Relaxed crystal structures

Y2OS2 (P21/c), relaxed in PBE:
{"group": "P2_1/c", "cell": {"a": 8.3, "b": 6.904, "c": 6.885, "beta": 99.39}, "sites": [["Y", "4e", 0.0756, 0.1446, 0.322], ["Y", "4e", 0.3615, 0.554, 0.2501], ["O", "4e", 0.1169, 0.0874, 0.6495], ["S", "4e", 0.1805, 0.6331, 0.5772], ["S", "4e", 0.425, 0.2234, 0.4696]]}

AgLaOS (P4/nmm), relaxed in PBE:
{"group": "P4/nmm", "origin": 2, "cell": {"a": 4.09, "c": 9.098}, "sites": [["La", "2c", 0.25, 0.25, 0.1352], ["Ag", "2b", 0.75, 0.25, 0.5], ["O", "2a", 0.75, 0.25, 0], ["S", "2c", 0.25, 0.25, 0.6923]]}

Na3VOS3 (Cmc21), relaxed in PBE:
{"group": "Cmc2_1", "cell": {"a": 9.743, "b": 12.017, "c": 5.952}, "sites": [["Na", "4a", 0, 0.3821, 0.585], ["Na", "8b", 0.2062, 0.1202, 0.5666], ["V", "4a", 0, 0.2038, 0.1654], ["O", "4a", 0, 0.1994, 0.4454], ["S", "4a", 0, 0.3803, 0.0663], ["S", "8b", 0.1878, 0.1239, 0.0506]]}

K3VOS3 (Cmc21), relaxed in PBE:
{"group": "Cmc2_1", "cell": {"a": 10.68, "b": 13.055, "c": 6.58}, "sites": [["K", "4a", 0, 0.3844, 0.575], ["K", "8b", 0.2031, 0.1187, 0.5549], ["V", "4a", 0, 0.2082, 0.1498], ["O", "4a", 0, 0.2031, 0.4019], ["S", "4a", 0, 0.3723, 0.067], ["S", "8b", 0.1723, 0.1346, 0.0459]]}

K2TiOS2 (Cc), relaxed in PBE:
{"group": "Cc", "cell": {"a": 13.026, "b": 6.448, "c": 6.726, "beta": 95.99}, "sites": [["K", "4a", 0.155, 0.5875, 0.35], ["K", "4a", 0.8641, 0.5823, 0.3008], ["Ti", "4a", 0.0187, 0.0952, 0.1967], ["O", "4a", 0.0164, 0.3506, 0.1286], ["S", "4a", 0.147, 0.9372, -0.0037], ["S", "4a", 0.8948, 0.9314, 0.9485]]}

K2TiOS2 (Cmc21), no spin, relaxed in PBE:
{"group": "Cmc2_1", "cell": {"a": 14.509, "b": 7.571, "c": 6.168}, "sites": [["K", "8b", 0.1507, 0.2977, 0.02], ["Ti", "4a", 0, 0.1216, 0.5756], ["S", "8b", 0.1291, 0.2786, 0.5196], ["O", "4a", 0, 0.0605, 0.8719]]}

LaAsOS2 (P21/c), relaxed in PBE:
{"group": "P2_1/c", "cell": {"a": 14.073, "b": 5.802, "c": 5.718, "beta": 88.83}, "sites": [["La", "4e", 0.0888, -0.0021, 0.2465], ["As", "4e", 0.6508, 0.0401, 0.2904], ["O", "4e", 0.0017, 0.2495, 0.0002], ["S", "4e", 0.8097, 0.0073, 0.2602], ["S", "4e", 0.6253, 0.0772, 0.6918]]}

LaBiOS2 (C2/m), no spin, relaxed in PBE:
{"group": "C2/m", "cell": {"a": 5.772, "b": 5.73, "c": 14.283, "beta": 91.12}, "sites": [["La", "4i", 0.246, 0, 0.9126], ["Bi", "4i", 0.2698, 0, 0.3666], ["O", "4g", 0, 0.2499, 0], ["S", "4i", 0.26, 0, 0.1901], ["S", "4i", 0.2651, 0, 0.607]]}

PrAsOS2 (P21/c), relaxed in PBE:
{"group": "P2_1/c", "cell": {"a": 14.092, "b": 5.753, "c": 5.676, "beta": 88.7}, "sites": [["Pr", "4e", 0.0881, -0.0026, 0.2458], ["As", "4e", 0.651, 0.0382, 0.2896], ["O", "4e", 0.0017, 0.2495, 0.0001], ["S", "4e", 0.8101, 0.0076, 0.2614], ["S", "4e", 0.6248, 0.0756, 0.6934]]}
